Relaxed structures: I4/mcm CoSn2(101) on Fd-3m MgRh2O4(110)

2 cells of CoSn2(101) on 1 of MgRh2O4(110), with [010] along [1-10]; the film is strained by +2.7% and −4.2% in the plane and +0.4% along its normal. The learned potential PET-MAD placed the film on the substrate, for up to three pairs of terminations. DFT then relaxed up to 6 Å on each side of the interface, with the rest of the substrate held and the rest of the film rigid, and the same atoms of each slab alone.

The interface (12 Co, 16 Mg, 64 O, 32 Rh and 24 Sn atoms), relaxed in r2SCAN+rVV10:
148
Lattice="6.029 0 0 0 8.5263 0 0 0 50.4" pbc="T T F"
O 4.629 7.42 7.244
O 1.405 7.578 7.184
Rh 1.768 1.017 7.491
Mg 2.994 6.563 7.462
O 0.165 0.943 8.519
Rh 5.981 7.467 8.531
O 3.167 1.15 8.701
Rh 3 3.043 8.669
O 3.002 5.127 8.754
O 6.022 5.461 8.812
Mg 0.037 2.117 10.075
O 1.674 3.272 10.122
Rh 1.499 5.314 10.127
Rh 4.535 5.308 10.128
O 1.386 7.354 10.111
O 4.633 7.352 10.111
O 4.504 3.297 10.225
Mg 3.024 8.451 10.227
O 3.018 5.229 11.549
O 0 5.427 11.528
Rh 3.033 3.196 11.636
Rh 0 7.463 11.615
O 0.002 0.99 11.745
O 3.018 1.144 11.771
Rh 1.507 1.066 13.137
Rh 4.522 1.066 13.137
O 1.623 3.116 13.137
O 4.407 3.116 13.137
Mg 0 4.263 13.137
Mg 3.015 6.395 13.137
O 1.392 7.542 13.137
O 4.637 7.542 13.137
O 0 0.984 14.529
O 3.015 1.147 14.529
Rh 3.015 3.197 14.645
Rh 0 7.46 14.645
O 3.015 5.247 14.76
O 0 5.41 14.76
Mg 3.015 0 16.152
Mg 0 2.132 16.152
O 1.623 3.279 16.152
O 4.407 3.279 16.152
Rh 1.507 5.329 16.152
Rh 4.522 5.329 16.152
O 1.392 7.379 16.152
O 4.637 7.379 16.152
O 3.015 5.247 17.544
O 0 5.41 17.544
Rh 3.015 3.197 17.659
Rh 0 7.46 17.659
O 0 0.984 17.774
O 3.015 1.147 17.774
Rh 1.507 1.066 19.166
Rh 4.522 1.066 19.166
O 1.623 3.116 19.166
O 4.407 3.116 19.166
Mg 0 4.263 19.166
Mg 3.015 6.395 19.166
O 1.392 7.542 19.166
O 4.637 7.542 19.166
O 0 0.984 20.559
O 3.015 1.147 20.559
Rh 3.015 3.197 20.674
Rh 0 7.46 20.674
O 3.015 5.247 20.789
O 0 5.41 20.789
Mg 3.015 0 22.181
Mg 0 2.132 22.181
O 1.623 3.279 22.181
O 4.407 3.279 22.181
Rh 1.507 5.329 22.181
Rh 4.522 5.329 22.181
O 1.392 7.379 22.181
O 4.637 7.379 22.181
O 3.015 5.247 23.573
O 0 5.41 23.573
Rh 3.015 3.197 23.688
Rh 0 7.46 23.688
O 0 0.984 23.803
O 3.015 1.147 23.803
Rh 1.507 1.066 25.195
Rh 4.522 1.066 25.195
O 1.623 3.116 25.195
O 4.407 3.116 25.195
Mg 0 4.263 25.195
Mg 3.015 6.395 25.195
O 1.392 7.542 25.195
O 4.637 7.542 25.195
O 0.002 0.946 26.538
O 3.02 1.16 26.591
Rh 3.011 3.206 26.707
O 3.035 5.251 26.816
O 0.022 5.415 26.827
Rh 0.027 7.464 26.751
Mg 6.014 2.127 28.017
O 1.478 7.357 28.114
O 1.617 3.272 28.216
O 4.378 3.29 28.229
Rh 4.543 5.342 28.198
Rh 1.53 5.369 28.193
Mg 3.064 8.493 28.227
O 4.706 7.379 28.276
O 0.046 5.328 29.514
O 3.029 5.192 29.563
O 5.919 1.668 29.834
Rh 2.97 3.157 29.785
O 2.815 1.108 29.85
Mg 6.008 3.571 30.354
Rh 5.559 7.082 30.463
Sn 1.088 0.935 31.203
O 1.621 3.091 31.341
O 4.296 3.577 31.293
Sn 3.533 5.959 31.486
Rh 3.541 0.126 31.59
Sn 0.749 6.23 32.592
Co 2.292 4.184 32.798
Sn 4.337 2.292 32.942
Co 5.574 8.355 32.883
Sn 3.445 8.257 34.271
Sn 0.383 3.863 34.37
Co 2.521 2.349 34.804
Co 5.525 6.618 34.815
Sn 3.528 4.949 34.869
Sn 0.573 0.603 35.001
Sn 4.495 2.217 36.421
Sn 1.493 6.459 36.408
Co 5.466 4.749 36.741
Co 2.502 0.48 36.765
Sn 1.481 3.048 37.1
Sn 4.493 7.298 37.096
Sn 0.49 0.397 38.49
Sn 3.505 4.66 38.49
Co 5.513 2.955 38.795
Co 2.499 7.218 38.795
Sn 3.496 1.215 39.177
Sn 0.481 5.479 39.177
Sn 1.476 2.85 40.499
Sn 4.491 7.113 40.499
Co 5.522 1.135 40.794
Co 2.507 5.398 40.794
Sn 4.573 3.633 41.269
Sn 1.558 7.896 41.269
Co 2.437 3.527 42.708
Co 5.452 7.79 42.708
Sn 3.681 1.119 42.763
Sn 0.667 5.382 42.763
Sn 0.73 1.558 43.29
Sn 3.744 5.822 43.29

The slab of Fd-3m MgRh2O4(110) alone (16 Mg, 64 O and 32 Rh atoms), relaxed in r2SCAN+rVV10:
112
Lattice="6.029 0 0 0 8.5263 0 0 0 38.4" pbc="T T F"
O 1.405 7.578 7.213
O 4.629 7.42 7.272
Rh 1.768 1.017 7.52
Mg 2.994 6.563 7.491
O 0.165 0.943 8.547
Rh 5.981 7.467 8.56
O 3.167 1.15 8.73
Rh 3 3.043 8.698
O 3.002 5.127 8.783
O 6.022 5.461 8.841
Mg 0.037 2.117 10.104
O 1.386 7.354 10.14
O 4.633 7.352 10.139
O 1.674 3.272 10.151
Rh 1.499 5.314 10.155
Rh 4.535 5.308 10.157
O 4.504 3.297 10.254
Mg 3.024 8.451 10.256
O 3.018 5.229 11.578
O 0 5.427 11.557
Rh 0 7.463 11.644
Rh 3.033 3.196 11.665
O 0.002 0.99 11.774
O 3.018 1.144 11.8
Rh 1.507 1.066 13.166
Rh 4.522 1.066 13.166
O 1.623 3.116 13.166
O 4.407 3.116 13.166
Mg 0 4.263 13.166
Mg 3.015 6.395 13.166
O 1.392 7.542 13.166
O 4.637 7.542 13.166
O 0 0.984 14.558
O 3.015 1.147 14.558
Rh 3.015 3.197 14.674
Rh 0 7.46 14.674
O 3.015 5.247 14.789
O 0 5.41 14.789
Mg 3.015 0 16.181
Mg 0 2.132 16.181
O 1.623 3.279 16.181
O 4.407 3.279 16.181
Rh 1.507 5.329 16.181
Rh 4.522 5.329 16.181
O 1.392 7.379 16.181
O 4.637 7.379 16.181
O 3.015 5.247 17.573
O 0 5.41 17.573
Rh 3.015 3.197 17.688
Rh 0 7.46 17.688
O 0 0.984 17.803
O 3.015 1.147 17.803
Rh 1.507 1.066 19.195
Rh 4.522 1.066 19.195
O 1.623 3.116 19.195
O 4.407 3.116 19.195
Mg 0 4.263 19.195
Mg 3.015 6.395 19.195
O 1.392 7.542 19.195
O 4.637 7.542 19.195
O 0 0.984 20.587
O 3.015 1.147 20.587
Rh 3.015 3.197 20.703
Rh 0 7.46 20.703
O 3.015 5.247 20.818
O 0 5.41 20.818
Mg 3.015 0 22.21
Mg 0 2.132 22.21
O 1.623 3.279 22.21
O 4.407 3.279 22.21
Rh 1.507 5.329 22.21
Rh 4.522 5.329 22.21
O 1.392 7.379 22.21
O 4.637 7.379 22.21
O 3.015 5.247 23.602
O 0 5.41 23.602
Rh 3.015 3.197 23.717
Rh 0 7.46 23.717
O 0 0.984 23.832
O 3.015 1.147 23.832
Rh 1.507 1.066 25.224
Rh 4.522 1.066 25.224
O 1.623 3.116 25.224
O 4.407 3.116 25.224
Mg 0 4.263 25.224
Mg 3.015 6.395 25.224
O 1.392 7.542 25.224
O 4.637 7.542 25.224
O 6.022 0.978 26.582
O 3.015 1.143 26.629
Rh 3.025 3.195 26.746
Rh 0 7.455 26.712
O 5.99 5.43 26.839
O 2.996 5.224 26.853
Mg 0.019 2.219 28.097
O 1.489 7.303 28.125
O 1.675 3.278 28.249
Rh 1.5 5.312 28.242
O 4.386 3.377 28.264
Rh 4.476 5.384 28.267
O 4.652 7.42 28.264
Mg 2.991 0.186 28.443
O 0.933 0.883 29.448
O 2.937 5.165 29.582
O 5.996 5.619 29.615
Rh 0.14 7.736 29.554
O 3.892 1.273 29.841
Rh 3.041 3.132 29.867
Rh 5.724 1.853 30.593
O 1.352 2.998 31.022
Mg 0.045 4.413 31.06
O 4.514 3.262 31.202

The strained slab of I4/mcm CoSn2(101) alone (12 Co and 24 Sn atoms), relaxed in r2SCAN+rVV10:
36
Lattice="6.029 0 0 0 8.5263 0 0 0 24" pbc="T T F"
Sn 1.252 1.869 6.459
Sn 4.267 6.133 6.459
Sn 4.313 2.357 6.992
Co 2.538 4.192 7.011
Sn 1.298 6.621 6.993
Co 5.552 8.455 7.011
Sn 0.442 4.073 8.471
Sn 3.457 8.336 8.472
Co 2.477 2.292 8.974
Co 5.491 6.555 8.974
Sn 0.498 0.571 9.237
Sn 3.513 4.834 9.237
Sn 4.498 2.202 10.602
Sn 1.483 6.465 10.602
Co 2.484 0.476 10.964
Co 5.498 4.739 10.964
Sn 1.468 3.028 11.273
Sn 4.483 7.291 11.274
Sn 0.486 0.383 12.691
Sn 3.501 4.646 12.691
Co 5.509 2.941 12.997
Co 2.495 7.204 12.997
Sn 3.492 1.201 13.379
Sn 0.477 5.465 13.379
Sn 1.472 2.836 14.701
Sn 4.487 7.099 14.701
Co 5.518 1.121 14.995
Co 2.503 5.384 14.995
Sn 4.569 3.619 15.471
Sn 1.554 7.882 15.471
Co 2.433 3.513 16.91
Co 5.448 7.776 16.91
Sn 3.677 1.105 16.965
Sn 0.663 5.368 16.965
Sn 0.726 1.544 17.492
Sn 3.74 5.808 17.492

The interface (12 Co, 16 Mg, 64 O, 32 Rh and 24 Sn atoms), relaxed in r2SCAN+rVV10:
148
Lattice="6.029 0 0 0 8.5263 0 0 0 50.4" pbc="T T F"
Rh 0.003 7.393 7
O 0.002 5.469 7.206
O 3.014 5.516 7.318
Rh 1.536 5.332 8.513
Rh 4.494 5.333 8.512
O 1.345 7.441 8.524
O 4.685 7.441 8.522
O 1.628 3.357 8.666
O 4.403 3.358 8.665
Mg 3.015 8.341 8.827
Mg 0.001 2.532 9.082
O 3.015 5.268 9.967
O 0.004 5.391 9.963
Rh 3.015 3.227 10.079
Rh 0.001 7.447 10.066
O 6.028 0.964 10.219
O 3.015 1.161 10.21
Rh 1.507 1.061 11.61
Rh 4.521 1.063 11.61
O 1.595 3.109 11.603
O 4.434 3.109 11.605
Mg 0.001 4.308 11.62
Mg 3.013 6.361 11.613
O 1.388 7.527 11.579
O 4.642 7.527 11.578
O 0 0.984 12.993
O 3.015 1.147 12.993
Rh 3.015 3.197 13.108
Rh 0 7.46 13.108
O 3.015 5.247 13.224
O 0 5.41 13.224
Mg 3.015 0 14.616
Mg 0 2.132 14.616
O 1.623 3.279 14.616
O 4.407 3.279 14.616
Rh 1.507 5.329 14.616
Rh 4.522 5.329 14.616
O 1.392 7.379 14.616
O 4.637 7.379 14.616
O 3.015 5.247 16.008
O 0 5.41 16.008
Rh 3.015 3.197 16.123
Rh 0 7.46 16.123
O 0 0.984 16.238
O 3.015 1.147 16.238
Rh 1.507 1.066 17.63
Rh 4.522 1.066 17.63
O 1.623 3.116 17.63
O 4.407 3.116 17.63
Mg 0 4.263 17.63
Mg 3.015 6.395 17.63
O 1.392 7.542 17.63
O 4.637 7.542 17.63
O 0 0.984 19.022
O 3.015 1.147 19.022
Rh 3.015 3.197 19.137
Rh 0 7.46 19.137
O 3.015 5.247 19.253
O 0 5.41 19.253
Mg 3.015 0 20.645
Mg 0 2.132 20.645
O 1.623 3.279 20.645
O 4.407 3.279 20.645
Rh 1.507 5.329 20.645
Rh 4.522 5.329 20.645
O 1.392 7.379 20.645
O 4.637 7.379 20.645
O 3.015 5.247 22.037
O 0 5.41 22.037
Rh 3.015 3.197 22.152
Rh 0 7.46 22.152
O 0 0.984 22.267
O 3.015 1.147 22.267
Rh 1.507 1.066 23.659
Rh 4.522 1.066 23.659
O 1.623 3.116 23.659
O 4.407 3.116 23.659
Mg 0 4.263 23.659
Mg 3.015 6.395 23.659
O 1.392 7.542 23.659
O 4.637 7.542 23.659
O 0 0.984 25.051
O 3.015 1.147 25.051
Rh 3.015 3.197 25.166
Rh 0 7.46 25.166
O 3.015 5.247 25.282
O 0 5.41 25.282
O 1.608 3.287 26.646
Mg 3.019 0.016 26.682
Mg 6.023 2.132 26.683
O 4.396 3.286 26.68
Rh 1.504 5.334 26.665
Rh 4.521 5.336 26.672
O 1.402 7.381 26.662
O 4.647 7.388 26.677
O 3.006 5.261 28.058
O 0 5.428 28.062
Rh 2.987 3.21 28.17
Rh 0.014 7.475 28.179
O 0.015 0.977 28.325
O 3.017 1.178 28.311
O 1.565 3.123 29.637
Mg 3.074 6.468 29.628
Rh 1.503 1.071 29.725
Rh 4.527 1.122 29.717
O 4.327 3.146 29.666
Mg 5.95 4.262 29.673
O 1.386 7.535 29.71
O 4.68 7.614 29.66
O 0.017 0.948 31.103
O 3.033 1.354 31.095
Sn 2.79 3.468 31.374
Sn 6.024 7.27 31.375
Rh 4.452 5.305 32.016
Co 1.14 5.09 32.524
Sn 5.65 2.931 32.637
Sn 2.774 7.169 32.704
Co 3.615 0.962 32.88
Sn 1.778 1.226 34.514
Sn 4.846 5.413 34.61
Co 0.562 3.503 35.024
Sn 4.723 1.64 35.146
Sn 1.734 5.877 35.133
Co 3.62 7.748 35.061
Sn 2.666 3.354 36.577
Sn 5.69 7.619 36.573
Co 0.624 1.612 36.959
Co 3.63 5.872 36.986
Sn 5.643 4.138 37.321
Sn 2.618 8.421 37.294
Sn 4.643 1.506 38.683
Sn 1.629 5.77 38.683
Co 3.637 4.065 38.988
Co 0.623 8.328 38.988
Sn 1.62 2.325 39.37
Sn 4.635 6.588 39.37
Sn 5.63 3.96 40.692
Sn 2.615 8.223 40.692
Co 3.646 2.244 40.987
Co 0.632 6.508 40.987
Sn 5.712 0.48 41.462
Sn 2.697 4.743 41.462
Co 3.576 0.373 42.901
Co 0.561 4.636 42.901
Sn 1.806 2.229 42.956
Sn 4.82 6.492 42.956
Sn 4.883 2.668 43.483
Sn 1.869 6.931 43.483

The interface (12 Co, 16 Mg, 64 O, 32 Rh and 24 Sn atoms), relaxed in r2SCAN+rVV10:
148
Lattice="6.029 0 0 0 8.5263 0 0 0 50.4" pbc="T T F"
O 6.022 0.956 7.134
Rh 0.001 7.638 7.273
O 0.003 5.523 7.433
Mg 0.002 2.231 8.599
Rh 1.536 5.314 8.696
Rh 4.498 5.313 8.699
O 1.402 7.39 8.651
O 4.629 7.39 8.652
O 1.585 3.36 8.815
O 4.449 3.36 8.817
Mg 3.016 8.474 8.823
O 3.017 5.232 10.11
O 6.028 5.468 10.107
Rh 3.016 3.202 10.174
Rh 0.002 7.478 10.193
O 6.028 0.999 10.293
O 3.015 1.159 10.304
Rh 1.502 1.075 11.693
Rh 4.527 1.077 11.694
O 1.616 3.11 11.716
O 4.412 3.109 11.718
Mg 0 4.237 11.677
Mg 3.015 6.383 11.714
O 1.387 7.545 11.678
O 4.644 7.545 11.677
O 0 0.984 13.086
O 3.015 1.147 13.086
Rh 3.015 3.197 13.201
Rh 0 7.46 13.201
O 3.015 5.247 13.316
O 0 5.41 13.316
Mg 3.015 0 14.708
Mg 0 2.132 14.708
O 1.623 3.279 14.708
O 4.407 3.279 14.708
Rh 1.507 5.329 14.708
Rh 4.522 5.329 14.708
O 1.392 7.379 14.708
O 4.637 7.379 14.708
O 3.015 5.247 16.101
O 0 5.41 16.101
Rh 3.015 3.197 16.216
Rh 0 7.46 16.216
O 0 0.984 16.331
O 3.015 1.147 16.331
Rh 1.507 1.066 17.723
Rh 4.522 1.066 17.723
O 1.623 3.116 17.723
O 4.407 3.116 17.723
Mg 0 4.263 17.723
Mg 3.015 6.395 17.723
O 1.392 7.542 17.723
O 4.637 7.542 17.723
O 0 0.984 19.115
O 3.015 1.147 19.115
Rh 3.015 3.197 19.23
Rh 0 7.46 19.23
O 3.015 5.247 19.345
O 0 5.41 19.345
Mg 3.015 0 20.737
Mg 0 2.132 20.737
O 1.623 3.279 20.737
O 4.407 3.279 20.737
Rh 1.507 5.329 20.737
Rh 4.522 5.329 20.737
O 1.392 7.379 20.737
O 4.637 7.379 20.737
O 3.015 5.247 22.129
O 0 5.41 22.129
Rh 3.015 3.197 22.245
Rh 0 7.46 22.245
O 0 0.984 22.36
O 3.015 1.147 22.36
Rh 1.507 1.066 23.752
Rh 4.522 1.066 23.752
O 1.623 3.116 23.752
O 4.407 3.116 23.752
Mg 0 4.263 23.752
Mg 3.015 6.395 23.752
O 1.392 7.542 23.752
O 4.637 7.542 23.752
O 0 0.984 25.144
O 3.015 1.147 25.144
Rh 3.015 3.197 25.259
Rh 0 7.46 25.259
O 3.015 5.247 25.374
O 0 5.41 25.374
O 1.602 3.267 26.741
O 4.426 3.268 26.712
Mg 3.015 0.018 26.76
Mg 0.002 2.115 26.796
Rh 1.5 5.314 26.752
Rh 4.539 5.314 26.752
O 1.386 7.375 26.796
O 4.648 7.38 26.826
O 3.019 5.175 28.074
Rh 3.037 3.153 28.219
O 0.011 5.412 28.171
Rh 0.032 7.448 28.371
O 0.055 0.95 28.457
O 3.051 1.084 28.454
Mg 3.129 6.591 29.367
O 4.551 3.138 29.509
O 1.68 3.151 29.716
Mg 0.083 4.27 29.798
O 1.466 7.554 29.828
Rh 1.477 1.137 29.857
Rh 4.666 1.136 29.852
O 4.709 7.598 29.927
O 3.147 5.563 31.072
O 3.058 1.349 31.157
Rh 3.284 3.451 31.22
Sn 1.478 6.69 31.901
Sn 4.509 6.906 32.109
Sn 5.361 2.2 32.256
Co 2.93 0.186 32.693
Co 5.886 4.86 32.728
Sn 1.867 3.348 33.232
Sn 1.035 0.505 34.37
Sn 4.042 4.882 34.474
Co 5.968 3.073 34.84
Sn 4.058 1.235 34.903
Co 2.97 7.33 34.881
Sn 0.999 5.667 35.002
Sn 1.991 2.936 36.446
Sn 4.979 7.223 36.471
Co 6.013 1.191 36.765
Co 2.976 5.465 36.853
Sn 4.99 3.726 37.157
Sn 1.98 8.007 37.172
Sn 3.996 1.098 38.544
Sn 0.981 5.361 38.544
Co 2.99 3.656 38.849
Co 6.004 7.919 38.849
Sn 0.972 1.916 39.231
Sn 3.987 6.18 39.231
Sn 4.982 3.551 40.553
Sn 1.967 7.814 40.553
Co 2.998 1.836 40.847
Co 6.013 6.099 40.847
Sn 5.064 0.071 41.323
Sn 2.049 4.334 41.323
Sn 1.158 1.82 42.817
Co 5.942 4.228 42.762
Sn 4.172 6.083 42.817
Co 2.928 8.491 42.762
Sn 4.235 2.26 43.344
Sn 1.221 6.523 43.344

The slab of Fd-3m MgRh2O4(110) alone (16 Mg, 64 O and 32 Rh atoms), relaxed in r2SCAN+rVV10:
112
Lattice="6.029 0 0 0 8.5263 0 0 0 38.4" pbc="T T F"
O 6.022 0.956 7.226
Rh 0.001 7.638 7.365
O 0.003 5.523 7.525
Mg 0.002 2.231 8.691
O 1.402 7.39 8.743
O 4.629 7.39 8.744
Rh 1.536 5.314 8.788
Rh 4.498 5.313 8.791
O 1.585 3.36 8.907
O 4.449 3.36 8.909
Mg 3.016 8.474 8.915
O 3.017 5.232 10.202
O 6.028 5.468 10.199
Rh 3.016 3.202 10.266
Rh 0.002 7.478 10.285
O 6.028 0.999 10.385
O 3.015 1.159 10.396
Rh 1.502 1.075 11.785
Rh 4.527 1.077 11.786
O 1.616 3.11 11.808
O 4.412 3.109 11.81
Mg 0 4.237 11.769
Mg 3.015 6.383 11.806
O 1.387 7.545 11.77
O 4.644 7.545 11.77
O 0 0.984 13.178
O 3.015 1.147 13.178
Rh 3.015 3.197 13.293
Rh 0 7.46 13.293
O 3.015 5.247 13.408
O 0 5.41 13.408
Mg 3.015 0 14.8
Mg 0 2.132 14.8
O 1.623 3.279 14.8
O 4.407 3.279 14.8
Rh 1.507 5.329 14.8
Rh 4.522 5.329 14.8
O 1.392 7.379 14.8
O 4.637 7.379 14.8
O 3.015 5.247 16.192
O 0 5.41 16.192
Rh 3.015 3.197 16.308
Rh 0 7.46 16.308
O 0 0.984 16.423
O 3.015 1.147 16.423
Rh 1.507 1.066 17.815
Rh 4.522 1.066 17.815
O 1.623 3.116 17.815
O 4.407 3.116 17.815
Mg 0 4.263 17.815
Mg 3.015 6.395 17.815
O 1.392 7.542 17.815
O 4.637 7.542 17.815
O 0 0.984 19.207
O 3.015 1.147 19.207
Rh 3.015 3.197 19.322
Rh 0 7.46 19.322
O 3.015 5.247 19.437
O 0 5.41 19.437
Mg 3.015 0 20.829
Mg 0 2.132 20.829
O 1.623 3.279 20.829
O 4.407 3.279 20.829
Rh 1.507 5.329 20.829
Rh 4.522 5.329 20.829
O 1.392 7.379 20.829
O 4.637 7.379 20.829
O 3.015 5.247 22.221
O 0 5.41 22.221
Rh 3.015 3.197 22.337
Rh 0 7.46 22.337
O 0 0.984 22.452
O 3.015 1.147 22.452
Rh 1.507 1.066 23.844
Rh 4.522 1.066 23.844
O 1.623 3.116 23.844
O 4.407 3.116 23.844
Mg 0 4.263 23.844
Mg 3.015 6.395 23.844
O 1.392 7.542 23.844
O 4.637 7.542 23.844
O 0 0.984 25.236
O 3.015 1.147 25.236
Rh 3.015 3.197 25.351
Rh 0 7.46 25.351
O 3.015 5.247 25.466
O 0 5.41 25.466
O 4.431 3.294 26.84
Rh 4.517 5.334 26.85
O 4.614 7.367 26.821
Mg 0.003 2.125 26.862
O 1.643 3.274 26.855
Rh 1.5 5.332 26.866
O 1.356 7.375 26.889
Mg 2.998 8.494 26.863
O 3.018 5.246 28.232
Rh 3.043 3.215 28.331
O 6.007 5.403 28.253
Rh 5.939 7.441 28.406
O 5.961 0.932 28.454
O 3.045 1.214 28.453
O 1.558 3.017 29.679
O 4.457 7.587 29.733
Rh 1.459 1.018 29.803
O 1.29 7.626 29.778
Rh 4.476 1.053 29.878
Mg 2.809 6.416 29.915
O 4.403 3.216 29.972
Mg 0.189 4.429 29.958
Rh 2.751 3.4 31.15
O 1.81 5.115 31.054
O 2.982 1.319 31.165
